Relaxed point defects in SrZr4N6 (Cmcm)

Each is one defect in a periodic cell, named by the atoms that it adds and removes. Nearby atoms may have rearranged, and its site needn't be the most stable one. Unless it was free, the lattice is the bulk crystal's, which may come from another functional.

One interstitial N atom (N61Sr10Zr40, charge +3), loosely relaxed in r2SCAN:
111
Lattice="-8.1127 -5.4023 0 8.1127 -5.4023 0 0 0 16.8536" pbc="T T T"
N -6.495 -5.423 0.042
N -3.24 -5.423 0.041
Zr -4.868 -3.913 0.697
Zr -0.018 -9.355 0.771
Zr -1.605 -3.951 0.768
Zr 1.629 -3.986 0.756
Zr 4.861 -3.985 0.756
N 3.246 -2.533 1.158
N -1.648 -7.926 1.338
N 1.61 -7.916 1.3
N -3.23 -2.513 1.299
N 0.029 -2.526 1.339
Zr -6.429 -6.396 2.099
Zr -3.3 -6.393 2.098
Zr -0.023 -6.49 2.318
Zr 3.246 -6.529 2.264
Zr -1.596 -1.087 2.318
N 0.053 -10.524 2.525
N -1.674 -5.121 2.523
N 1.615 -5.113 2.508
N 4.875 -5.115 2.507
N -4.866 -4.948 2.45
N -4.873 -7.079 3.696
Sr -1.674 -9.121 4.196
Sr 1.624 -9.13 4.21
N -0.08 -7.254 4.203
N 3.244 -7.166 4.212
Sr -3.248 -3.726 4.21
Sr 0.048 -3.72 4.198
N -1.546 -1.851 4.202
N -3.68 -7.193 4.254
Sr 3.246 -4.153 4.264
N 2.05 -1.792 4.258
N 0.028 -10.538 5.897
N -4.87 -5.138 5.936
N -1.655 -5.136 5.898
N 1.616 -5.142 5.922
N 4.873 -5.142 5.923
Zr -0.011 -6.503 6.084
Zr -1.615 -1.103 6.085
Zr 3.245 -6.57 6.159
Zr -6.496 -6.418 6.365
Zr -3.244 -6.42 6.364
N -1.645 -7.952 7.074
N 1.62 -7.964 7.089
N -3.243 -2.562 7.09
N 0.024 -2.549 7.073
N 3.244 -2.547 7.183
Zr -0.031 -9.37 7.649
Zr -1.594 -3.966 7.648
Zr -4.872 -3.956 7.683
Zr 1.628 -4.01 7.661
Zr 4.857 -4.007 7.661
N -6.498 -5.444 8.374
N -3.239 -5.442 8.372
N 0.001 -5.415 8.43
N 3.244 -5.429 8.43
N 6.486 -5.415 8.429
Zr 1.619 -6.836 9.233
Zr 4.869 -6.837 9.234
Zr -4.867 -6.898 9.289
Zr -1.602 -6.842 9.258
Zr -0.024 -1.439 9.26
N -0.004 -8.282 9.733
N 3.244 -8.292 9.739
N -1.621 -2.881 9.733
N -3.24 -8.279 9.786
N 1.617 -2.876 9.784
Zr 1.62 -9.709 10.778
Zr -3.247 -4.308 10.778
Zr 0.007 -4.316 10.773
Zr 3.244 -4.336 10.784
Zr 6.482 -4.316 10.773
N -1.633 -5.694 10.95
N -4.869 -5.681 10.954
N 1.619 -5.709 10.957
N 4.873 -5.709 10.958
N 0.012 -0.293 10.951
N -1.611 -8.954 12.63
N 1.618 -8.938 12.625
Sr -3.244 -7.069 12.64
Sr 3.245 -7.059 12.648
Sr -0.005 -7.047 12.642
N -0.008 -3.552 12.63
N 3.247 -3.557 12.631
N -3.237 -3.536 12.624
Sr 1.621 -1.668 12.641
Sr -1.617 -1.645 12.643
N -4.866 -5.659 14.305
N -1.633 -5.681 14.319
N 1.617 -5.687 14.31
N 4.876 -5.686 14.31
N 0.013 -0.279 14.32
Zr -1.628 -9.706 14.502
Zr 1.62 -9.697 14.484
Zr -3.242 -4.295 14.484
Zr 0.005 -4.304 14.503
Zr 3.245 -4.325 14.492
N -3.234 -8.258 15.469
N -0.002 -8.263 15.524
N 3.246 -8.249 15.485
N -1.62 -2.86 15.524
N 1.613 -2.856 15.47
Zr -4.867 -6.878 15.977
Zr -1.609 -6.827 16.023
Zr 1.618 -6.819 16.039
Zr 4.874 -6.819 16.038
Zr -0.011 -1.425 16.022
N -0.005 -5.39 16.845
N 3.246 -5.409 16.841
N 6.498 -5.389 16.846

One interstitial N atom (N61Sr10Zr40, charge -1), loosely relaxed in r2SCAN:
111
Lattice="-8.1127 -5.4023 0 8.1127 -5.4023 0 0 0 16.8536" pbc="T T T"
Zr 4.904 -3.969 0.729
Zr 0.033 -9.412 0.776
Zr -1.61 -4.032 0.775
Zr -4.833 -3.946 0.802
Zr 1.677 -3.972 0.854
N 3.17 -2.378 1.217
N -1.646 -7.966 1.325
N 1.628 -7.929 1.344
N -3.207 -2.599 1.316
N 0.047 -2.576 1.329
Zr -6.454 -6.488 2.303
Zr -3.268 -6.534 2.332
Zr -0.017 -6.538 2.339
Zr -1.51 -1.234 2.307
Zr 3.253 -6.444 2.352
N 0.036 -10.521 2.505
N 5.152 -5.308 2.463
N -4.853 -5.096 2.527
N -1.651 -5.145 2.52
N 1.483 -5.121 2.538
N 4.134 -4.428 2.591
Sr -1.706 -9.179 4.149
Sr 1.593 -9.168 4.198
N -0.043 -7.289 4.236
N 3.226 -7.239 4.21
Sr -3.27 -3.777 4.199
Sr -0.016 -3.791 4.207
N -1.618 -1.909 4.231
N 1.549 -1.773 4.232
N -3.282 -7.207 4.251
Sr 3.096 -3.626 4.511
N -0.054 -10.504 5.906
N -4.899 -5.103 5.921
N -1.639 -5.115 5.918
N 4.834 -5.12 5.915
N 1.582 -5.14 5.954
Zr -3.269 -6.483 6.119
Zr -0.036 -6.526 6.097
Zr 3.218 -6.516 6.096
Zr -1.651 -1.113 6.076
Zr 1.571 -1.062 6.113
N 1.596 -7.951 7.11
N -1.652 -7.946 7.122
N 3.213 -2.555 7.096
N -3.271 -2.545 7.102
N -0.026 -2.542 7.115
Zr -0.035 -9.38 7.644
Zr -4.899 -3.976 7.648
Zr -1.651 -3.976 7.646
Zr 1.579 -3.983 7.679
Zr 4.846 -3.985 7.655
N -6.52 -5.402 8.432
N -3.27 -5.4 8.44
N 6.465 -5.401 8.448
N -0.03 -5.401 8.458
N 3.224 -5.406 8.45
Zr -4.889 -6.828 9.236
Zr -1.643 -6.826 9.237
Zr 1.602 -6.831 9.24
Zr 4.845 -6.826 9.236
Zr -0.028 -1.422 9.235
N -3.272 -8.26 9.774
N -0.023 -8.258 9.775
N 3.223 -8.258 9.777
N -1.645 -2.856 9.778
N 1.6 -2.858 9.775
Zr -1.638 -9.708 10.779
Zr 1.603 -9.705 10.78
Zr -3.264 -4.305 10.778
Zr -0.021 -4.313 10.779
Zr 3.229 -4.311 10.776
N -4.887 -5.691 10.961
N -1.644 -5.691 10.97
N 1.607 -5.692 10.968
N 4.852 -5.692 10.967
N -0.016 -0.287 10.966
N -1.624 -8.953 12.641
N 1.622 -8.943 12.636
N -0.003 -3.558 12.643
N 3.247 -3.557 12.642
N -3.249 -3.549 12.639
Sr -1.625 -1.665 12.649
Sr -3.251 -7.06 12.655
Sr -0.005 -7.061 12.659
Sr 3.244 -7.057 12.657
Sr 1.622 -1.661 12.655
N -4.862 -5.672 14.302
N -1.619 -5.702 14.312
N 1.631 -5.696 14.325
N 4.88 -5.698 14.322
N 0.027 -0.299 14.288
Zr -1.6 -9.73 14.524
Zr -6.47 -4.31 14.525
Zr -3.244 -4.315 14.527
Zr 0.006 -4.312 14.53
Zr 3.247 -4.315 14.519
N -3.241 -8.285 15.512
N 0.006 -8.264 15.499
N 3.263 -8.275 15.514
N -1.598 -2.876 15.501
N 1.638 -2.879 15.487
Zr -1.6 -6.834 16.045
Zr 0.01 -1.428 16.027
Zr -4.862 -6.843 16.067
Zr 1.639 -6.819 16.072
Zr 4.886 -6.827 16.067
N -6.492 -5.375 16.82
N -3.232 -5.404 16.825
N -0.001 -5.431 16.827
N 3.264 -5.448 16.842
N 6.567 -5.425 16.764

One interstitial N atom (N61Sr10Zr40, charge -3), loosely relaxed in r2SCAN:
111
Lattice="-8.1127 -5.4023 0 8.1127 -5.4023 0 0 0 16.8536" pbc="T T T"
N 1.629 -1.94 0.439
Zr 0.028 -9.349 0.773
Zr -1.65 -3.975 0.823
Zr 1.625 -3.992 0.754
Zr 4.897 -3.971 0.829
Zr -4.893 -3.946 0.772
N -1.572 -7.901 1.332
N -3.294 -2.499 1.336
N 1.625 -7.878 1.351
N -0.307 -2.643 1.593
N 3.554 -2.649 1.607
Zr -6.492 -6.478 2.32
Zr -3.247 -6.545 2.344
Zr -0.003 -6.491 2.319
Zr 3.248 -6.492 2.319
Zr -1.621 -1.143 2.342
N 0.004 -10.498 2.52
N 4.861 -5.15 2.547
N -4.874 -5.098 2.519
N -1.614 -5.148 2.545
N 1.622 -5.076 2.529
Sr 3.266 -3.738 4.149
Sr -1.618 -9.178 4.193
Sr 1.621 -9.158 4.191
N 0.005 -7.267 4.22
N 3.237 -7.268 4.22
Sr -3.25 -3.776 4.192
Sr -0.02 -3.739 4.154
N 1.62 -1.875 4.241
N -3.212 -7.248 4.268
N -1.658 -1.849 4.267
N -0.001 -10.522 5.904
N -4.87 -5.119 5.904
N -1.621 -5.117 5.905
N 1.622 -5.125 5.894
N 4.864 -5.117 5.905
Zr -3.243 -6.508 6.107
Zr 0 -6.506 6.071
Zr 3.245 -6.506 6.07
Zr -1.625 -1.107 6.105
Zr 1.623 -1.119 6.074
N -1.62 -7.956 7.101
N 1.622 -7.957 7.093
N -3.247 -2.554 7.101
N 0 -2.553 7.105
N 3.246 -2.553 7.106
Zr 0 -9.387 7.63
Zr -4.87 -3.984 7.629
Zr -1.622 -3.985 7.629
Zr 1.621 -3.986 7.619
Zr 4.864 -3.985 7.629
N -6.491 -5.406 8.434
N -3.247 -5.404 8.431
N -0.001 -5.408 8.424
N 3.245 -5.408 8.424
N 6.492 -5.404 8.432
Zr -4.871 -6.825 9.23
Zr -1.623 -6.832 9.224
Zr 1.623 -6.833 9.223
Zr 4.869 -6.831 9.223
Zr 0.004 -1.423 9.23
N 1.622 -2.859 9.748
N -3.245 -8.26 9.756
N -0.003 -8.26 9.758
N 3.246 -8.26 9.758
N -1.625 -2.858 9.756
Zr -0.004 -4.31 10.749
Zr 3.247 -4.311 10.749
Zr -1.623 -9.704 10.778
Zr 1.621 -9.706 10.789
Zr -3.247 -4.301 10.778
N -1.63 -5.696 10.948
N 1.623 -5.696 10.944
N 4.875 -5.697 10.949
N -4.862 -5.692 10.961
N -0.005 -0.291 10.961
N -1.622 -8.959 12.636
N 1.624 -8.927 12.616
N -3.244 -3.558 12.636
N -0.04 -3.562 12.588
N 3.286 -3.561 12.588
Sr -3.248 -7.052 12.658
Sr -0.009 -7.056 12.669
Sr 3.254 -7.056 12.669
Sr 1.622 -1.695 12.695
Sr -1.621 -1.649 12.661
N -4.88 -5.686 14.329
N -1.655 -5.703 14.315
N 1.624 -5.736 14.278
N 4.9 -5.704 14.317
N 0.014 -0.283 14.328
Zr -1.623 -9.72 14.542
Zr 1.621 -9.717 14.547
Zr -3.244 -4.317 14.543
Zr 0.033 -4.282 14.505
Zr 3.211 -4.282 14.504
N 1.62 -2.984 15.114
N -3.244 -8.275 15.528
N -0.03 -8.214 15.472
N 3.275 -8.211 15.474
N -1.624 -2.873 15.525
Zr 1.627 -6.811 16.035
Zr -4.866 -6.82 16.121
Zr -1.627 -6.822 16.053
Zr 4.884 -6.822 16.055
Zr 0.012 -1.421 16.123
N -6.491 -5.018 16.714
N -3.285 -5.411 16.843
N 0.018 -5.387 16.832
N 3.227 -5.386 16.834
N 6.529 -5.412 16.844

One interstitial N atom (N61Sr10Zr40, charge +2, atomic moments summing to 0.7 μB), loosely relaxed in r2SCAN:
111
Lattice="-8.1127 -5.4023 0 8.1127 -5.4023 0 0 0 16.8536" pbc="T T T"
N -6.498 -5.412 0.028
Zr -0.044 -9.329 0.746
Zr -4.84 -3.928 0.745
Zr -1.627 -3.985 0.781
Zr 1.615 -3.976 0.785
Zr 4.855 -3.986 0.78
N -1.634 -7.941 1.333
N 1.617 -7.928 1.325
N -3.248 -2.538 1.333
N 0.008 -2.516 1.303
N 3.226 -2.516 1.302
Zr -6.497 -6.363 1.953
Zr -3.256 -6.501 2.33
Zr -0.004 -6.501 2.317
Zr 3.237 -6.498 2.316
Zr -1.624 -1.1 2.329
N -0.017 -10.512 2.467
N -4.865 -5.109 2.467
N -1.637 -5.117 2.517
N 1.615 -5.107 2.519
N 4.869 -5.116 2.517
Sr -1.617 -9.137 4.212
Sr 1.617 -9.119 4.212
N -3.344 -7.266 4.212
N -0.023 -7.22 4.213
N 3.255 -7.219 4.212
N -6.497 -6.255 4.213
Sr -0.066 -3.879 4.212
Sr 3.299 -3.882 4.212
Sr -3.262 -3.733 4.211
N 1.617 -2.042 4.211
N -1.538 -1.862 4.212
N -1.636 -5.117 5.907
N 1.615 -5.107 5.905
N 4.868 -5.117 5.908
N -0.016 -10.512 5.958
N -4.865 -5.109 5.958
Zr -3.256 -6.501 6.094
Zr -0.003 -6.501 6.109
Zr 3.237 -6.499 6.108
Zr -1.624 -1.1 6.096
Zr -6.496 -6.364 6.472
N -1.634 -7.941 7.092
N 1.617 -7.929 7.101
N -3.248 -2.538 7.091
N 0.008 -2.516 7.121
N 3.226 -2.517 7.122
Zr -1.627 -3.986 7.644
Zr 1.615 -3.976 7.64
Zr 4.856 -3.987 7.645
Zr -0.045 -9.329 7.679
Zr -4.839 -3.928 7.68
N -6.498 -5.412 8.396
N -0.008 -5.393 8.43
N 3.239 -5.393 8.43
N -3.231 -5.385 8.452
N 6.464 -5.386 8.452
Zr -1.629 -6.802 9.239
Zr 1.616 -6.817 9.229
Zr 4.862 -6.801 9.239
Zr -4.844 -6.846 9.28
Zr -0.036 -1.446 9.281
N -0.004 -8.26 9.759
N 3.235 -8.26 9.759
N -3.254 -8.248 9.777
N 1.616 -2.853 9.789
N -1.629 -2.846 9.777
Zr -1.637 -9.697 10.773
Zr 1.615 -9.688 10.783
Zr -3.247 -4.295 10.774
Zr -0.002 -4.308 10.777
Zr 3.232 -4.308 10.778
N -4.882 -5.669 10.963
N -1.629 -5.682 10.966
N 1.616 -5.686 10.96
N 4.862 -5.682 10.965
N 0.001 -0.266 10.963
N -1.628 -8.934 12.639
N 1.616 -8.927 12.639
Sr -3.251 -7.045 12.64
Sr -0.009 -7.043 12.64
Sr 3.24 -7.042 12.641
N -3.252 -3.53 12.639
N -0.007 -3.539 12.639
N 3.241 -3.538 12.639
Sr -1.628 -1.643 12.641
Sr 1.616 -1.647 12.64
N -4.881 -5.667 14.315
N -1.629 -5.681 14.313
N 1.615 -5.685 14.319
N 4.862 -5.681 14.313
N 0.002 -0.265 14.315
Zr -1.637 -9.696 14.505
Zr 1.615 -9.688 14.496
Zr -3.246 -4.294 14.505
Zr -0.002 -4.306 14.5
Zr 3.231 -4.308 14.5
N -0.004 -8.26 15.52
N 3.236 -8.26 15.52
N -3.255 -8.248 15.501
N 1.616 -2.852 15.49
N -1.629 -2.846 15.502
Zr -4.844 -6.846 15.998
Zr -1.63 -6.802 16.039
Zr 1.616 -6.817 16.05
Zr 4.862 -6.8 16.04
Zr -0.036 -1.445 15.997
N -3.231 -5.384 16.826
N -0.008 -5.393 16.848
N 3.238 -5.393 16.848
N 6.464 -5.385 16.827

One interstitial N atom (N61Sr10Zr40, charge -2, atomic moments summing to 0.7 μB), loosely relaxed in r2SCAN:
111
Lattice="-8.1127 -5.4023 0 8.1127 -5.4023 0 0 0 16.8536" pbc="T T T"
N 1.618 -2.037 0.209
Zr 0.033 -9.364 0.78
Zr -4.896 -3.964 0.783
Zr 1.623 -4.047 0.775
Zr -1.648 -3.964 0.851
Zr 4.896 -3.962 0.853
N -1.586 -7.912 1.34
N -3.281 -2.507 1.342
N 1.623 -7.887 1.365
N -0.255 -2.642 1.61
N 3.5 -2.64 1.605
Zr -0.004 -6.505 2.342
Zr 3.248 -6.506 2.34
Zr 1.621 -1.134 2.275
Zr -3.254 -6.54 2.355
Zr -1.615 -1.14 2.356
N 0.018 -10.529 2.509
N -4.887 -5.126 2.511
N -1.618 -5.149 2.554
N 1.622 -5.098 2.556
N 4.863 -5.147 2.553
Sr -1.619 -9.179 4.209
Sr 1.623 -9.188 4.181
N 0.007 -7.282 4.227
N 3.236 -7.282 4.226
Sr -3.249 -3.776 4.209
Sr -0.017 -3.735 4.166
Sr 3.262 -3.735 4.164
N 1.621 -1.845 4.203
N -3.212 -7.25 4.27
N -1.659 -1.848 4.271
N 0.002 -10.523 5.906
N -4.871 -5.12 5.907
N -1.617 -5.117 5.91
N 1.622 -5.124 5.898
N 4.861 -5.117 5.909
Zr -3.241 -6.507 6.11
Zr 0.003 -6.507 6.075
Zr 3.244 -6.507 6.074
Zr -1.626 -1.104 6.111
Zr 1.623 -1.111 6.069
N -1.621 -7.951 7.105
N 1.623 -7.951 7.102
N -3.246 -2.549 7.105
N 0.003 -2.547 7.102
N 3.244 -2.547 7.102
Zr 0.001 -9.382 7.631
Zr -4.87 -3.98 7.631
Zr -1.622 -3.98 7.631
Zr 1.622 -3.978 7.62
Zr 4.865 -3.981 7.631
N -6.491 -5.403 8.434
N -3.245 -5.4 8.435
N 0.001 -5.403 8.429
N 3.245 -5.403 8.429
N 6.491 -5.4 8.435
Zr -4.87 -6.822 9.228
Zr -1.621 -6.829 9.225
Zr 1.623 -6.828 9.222
Zr 4.868 -6.829 9.225
Zr 0.004 -1.421 9.229
N -3.246 -8.257 9.761
N -0.002 -8.257 9.762
N 3.247 -8.257 9.762
N -1.623 -2.855 9.761
N 1.622 -2.856 9.756
Zr -0.002 -4.307 10.749
Zr 3.246 -4.308 10.749
Zr -1.623 -9.7 10.773
Zr 1.622 -9.699 10.78
Zr -3.246 -4.299 10.772
N 1.623 -5.688 10.948
N -4.863 -5.687 10.959
N -1.626 -5.689 10.952
N 4.873 -5.689 10.952
N -0.003 -0.284 10.959
N -1.628 -8.95 12.637
N 1.624 -8.932 12.622
Sr -0.006 -7.058 12.649
N -0.021 -3.553 12.603
N 3.27 -3.552 12.602
N -3.237 -3.549 12.637
Sr 3.251 -7.058 12.651
Sr -3.246 -7.042 12.652
Sr 1.623 -1.666 12.674
Sr -1.621 -1.641 12.651
N -4.874 -5.672 14.315
N -1.643 -5.694 14.324
N 1.623 -5.722 14.281
N 4.889 -5.693 14.322
N 0.006 -0.27 14.313
Zr -1.634 -9.695 14.537
Zr 1.623 -9.705 14.539
Zr -3.236 -4.293 14.536
Zr 0.009 -4.305 14.491
Zr 3.237 -4.303 14.49
N 1.623 -2.966 15.164
N -3.233 -8.264 15.519
N -0.021 -8.22 15.483
N 3.266 -8.218 15.48
N -1.635 -2.861 15.519
Zr 1.624 -6.821 16.037
Zr -4.818 -6.798 16.071
Zr -1.615 -6.817 16.072
Zr 4.862 -6.815 16.072
Zr -0.052 -1.395 16.066
N -3.263 -5.405 16.845
N 0.025 -5.394 16.842
N 3.221 -5.395 16.842
N 6.507 -5.404 16.841
N -6.488 -5.047 16.751

One interstitial Sr atom (N60Sr11Zr40, charge +2), loosely relaxed in r2SCAN:
111
Lattice="-8.1127 -5.4023 0 8.1127 -5.4023 0 0 0 16.8536" pbc="T T T"
Zr 1.618 -4.111 0.574
Zr -1.698 -3.961 0.688
Zr 4.93 -3.962 0.692
Zr 0.024 -9.414 0.8
Zr -4.897 -4.003 0.775
N -0.183 -2.621 1.074
N 3.424 -2.607 1.097
N -1.599 -7.911 1.281
N 1.624 -7.916 1.32
N -3.276 -2.512 1.275
Sr 1.587 -1.452 1.978
Zr -0.068 -6.392 2.168
Zr 3.303 -6.403 2.174
Zr -3.266 -6.496 2.257
Zr -1.598 -1.077 2.266
N -1.691 -5.091 2.445
N 1.62 -5.036 2.418
N 4.931 -5.097 2.451
N 0.032 -10.4 2.627
N -4.872 -5.007 2.613
Sr 1.583 -8.416 4.055
Sr -1.607 -9.09 4.169
N -3.329 -7.248 4.161
N -0.147 -6.958 4.168
N 3.367 -6.989 4.165
Zr -6.325 -5.584 4.181
Sr -0.015 -3.869 4.207
Sr 3.274 -3.871 4.202
Sr -3.242 -3.677 4.16
N -1.541 -1.851 4.155
N 1.644 -2.027 4.559
N 0.16 -10.558 5.808
N -4.992 -5.144 5.813
N -1.701 -5.109 5.9
N 1.623 -5.139 5.942
N 4.945 -5.114 5.893
Zr -3.273 -6.526 6.032
Zr -1.581 -1.112 6.016
Zr -0.053 -6.459 6.139
Zr 3.295 -6.467 6.13
Zr 1.596 -1.363 6.626
N -1.615 -7.968 7.045
N 1.625 -7.966 7.041
N -3.256 -2.568 7.052
N -0.025 -2.583 7.184
N 3.266 -2.577 7.188
Zr 0.011 -9.417 7.58
Zr -4.874 -3.997 7.605
Zr -1.673 -4.003 7.644
Zr 4.915 -4.004 7.64
Zr 1.627 -4.16 7.744
N -6.49 -5.459 8.403
N -3.274 -5.428 8.402
N -0.021 -5.444 8.391
N 3.266 -5.44 8.39
N 6.518 -5.427 8.399
Zr -1.626 -6.859 9.213
Zr 1.618 -6.947 9.233
Zr 4.871 -6.854 9.208
Zr -4.824 -6.892 9.3
Zr -0.047 -1.491 9.308
N 0.005 -8.302 9.709
N 3.238 -8.305 9.703
N -3.225 -8.295 9.76
N -1.645 -2.89 9.76
N 1.62 -2.906 9.802
Zr 6.486 -4.331 10.749
Zr 0.004 -4.36 10.764
Zr 3.239 -4.359 10.764
Zr -6.491 -4.344 10.777
Zr -3.245 -4.333 10.751
N -1.629 -5.727 10.923
N 1.623 -5.743 10.916
N 4.873 -5.728 10.923
N -4.872 -5.707 10.962
N 0.004 -0.305 10.963
N -1.616 -8.973 12.593
N 1.624 -8.962 12.604
Sr -3.237 -7.09 12.627
Sr 0 -7.098 12.622
Sr 3.241 -7.095 12.622
N -3.253 -3.569 12.593
N -0.007 -3.58 12.598
N 3.252 -3.581 12.598
Sr -1.635 -1.686 12.628
Sr 1.622 -1.704 12.624
N -4.867 -5.71 14.242
N -0.005 -0.305 14.24
N -1.628 -5.708 14.279
N 1.621 -5.72 14.277
N 4.87 -5.707 14.281
Zr -6.493 -4.371 14.483
Zr -3.258 -4.335 14.467
Zr -0.009 -4.347 14.457
Zr 3.249 -4.345 14.459
Zr 6.498 -4.331 14.468
N -3.206 -8.285 15.408
N -1.671 -2.88 15.402
N 1.62 -2.892 15.427
N 0.001 -8.28 15.457
N 3.238 -8.284 15.465
Zr -4.84 -6.866 15.972
Zr -1.616 -6.865 15.991
Zr 1.617 -6.925 15.966
Zr 4.857 -6.863 15.993
Zr -0.036 -1.466 15.965
N -6.491 -5.386 16.75
N -3.305 -5.424 16.802
N 0 -5.441 16.794
N 3.241 -5.436 16.796
N 6.545 -5.423 16.808

One interstitial Zr atom (N60Sr10Zr41, charge +4), loosely relaxed in r2SCAN:
111
Lattice="-8.1127 -5.4023 0 8.1127 -5.4023 0 0 0 16.8536" pbc="T T T"
N -6.513 -5.432 0.042
N -3.224 -5.432 0.042
Zr -0.022 -9.365 0.736
Zr -1.601 -3.961 0.735
Zr 1.648 -4.018 0.738
Zr 4.841 -4.017 0.738
Zr -4.87 -3.927 0.71
N 3.246 -2.553 1.23
N -1.622 -7.933 1.299
N 1.624 -7.949 1.332
N -3.244 -2.547 1.331
N 0 -2.53 1.299
Zr -3.063 -6.494 1.992
Zr 1.44 -1.096 1.993
Zr 0.051 -6.476 2.319
Zr 3.245 -6.517 2.318
Zr 6.437 -6.474 2.319
N -4.867 -5.127 2.435
N -0.027 -10.513 2.474
N -1.596 -5.11 2.474
N 1.64 -5.107 2.513
N 4.849 -5.106 2.514
Sr -1.661 -9.123 4.214
Sr 1.501 -9.039 4.212
N 3.243 -7.254 4.213
N -3.264 -7.179 4.218
N -0.031 -7.207 4.213
Zr -4.869 -6.063 4.213
Sr 3.244 -3.879 4.215
Sr 0.037 -3.72 4.214
Sr -3.125 -3.636 4.214
N -1.597 -1.801 4.213
N 1.641 -1.779 4.211
N 1.64 -5.108 5.913
N 4.85 -5.107 5.913
N -0.026 -10.513 5.952
N -4.869 -5.127 5.99
N -1.595 -5.111 5.953
Zr 0.052 -6.475 6.107
Zr 3.245 -6.517 6.109
Zr 6.438 -6.475 6.108
Zr -3.064 -6.498 6.428
Zr 1.441 -1.095 6.432
N -1.622 -7.933 7.127
N 1.624 -7.949 7.095
N -3.244 -2.548 7.095
N 0.001 -2.531 7.128
N 3.246 -2.555 7.197
Zr -0.023 -9.364 7.691
Zr -1.601 -3.962 7.69
Zr 1.648 -4.018 7.688
Zr 4.841 -4.018 7.688
Zr -4.869 -3.928 7.716
N -6.512 -5.433 8.384
N -3.224 -5.432 8.384
N 3.245 -5.411 8.441
N 0.022 -5.405 8.458
N 6.469 -5.405 8.458
Zr -4.867 -6.892 9.283
Zr -1.589 -6.847 9.305
Zr 1.623 -6.827 9.252
Zr 4.868 -6.826 9.252
Zr -0.033 -1.446 9.307
N -3.239 -8.272 9.802
N 0.002 -8.27 9.77
N 3.246 -8.283 9.751
N -1.625 -2.868 9.77
N 1.617 -2.87 9.802
Zr 1.62 -9.708 10.792
Zr -3.244 -4.307 10.792
Zr 0.015 -4.316 10.787
Zr 3.244 -4.327 10.797
Zr 6.474 -4.316 10.787
N -4.867 -5.674 10.951
N -1.63 -5.683 10.975
N 1.625 -5.704 10.974
N 4.867 -5.704 10.974
N 0.01 -0.28 10.975
N -1.621 -8.947 12.64
N 1.627 -8.942 12.64
Sr -3.249 -7.065 12.639
Sr 0 -7.063 12.64
Sr 3.245 -7.06 12.64
N -3.246 -3.54 12.64
N 0.003 -3.545 12.64
N 3.247 -3.547 12.64
Sr -1.622 -1.661 12.639
Sr 1.627 -1.663 12.639
N -4.867 -5.674 14.328
N -1.631 -5.682 14.304
N 1.625 -5.704 14.306
N 4.867 -5.704 14.306
N 0.01 -0.28 14.304
Zr 1.62 -9.709 14.488
Zr -3.245 -4.306 14.488
Zr 0.015 -4.317 14.493
Zr 3.245 -4.327 14.483
Zr 6.474 -4.317 14.493
N -3.24 -8.272 15.477
N 0.002 -8.27 15.509
N 3.245 -8.282 15.529
N -1.625 -2.868 15.51
N 1.617 -2.869 15.477
Zr -4.868 -6.892 15.997
Zr -1.589 -6.847 15.974
Zr 1.623 -6.827 16.028
Zr 4.867 -6.826 16.028
Zr -0.033 -1.445 15.973
N 0.022 -5.405 16.822
N 3.244 -5.411 16.84
N 6.468 -5.404 16.823
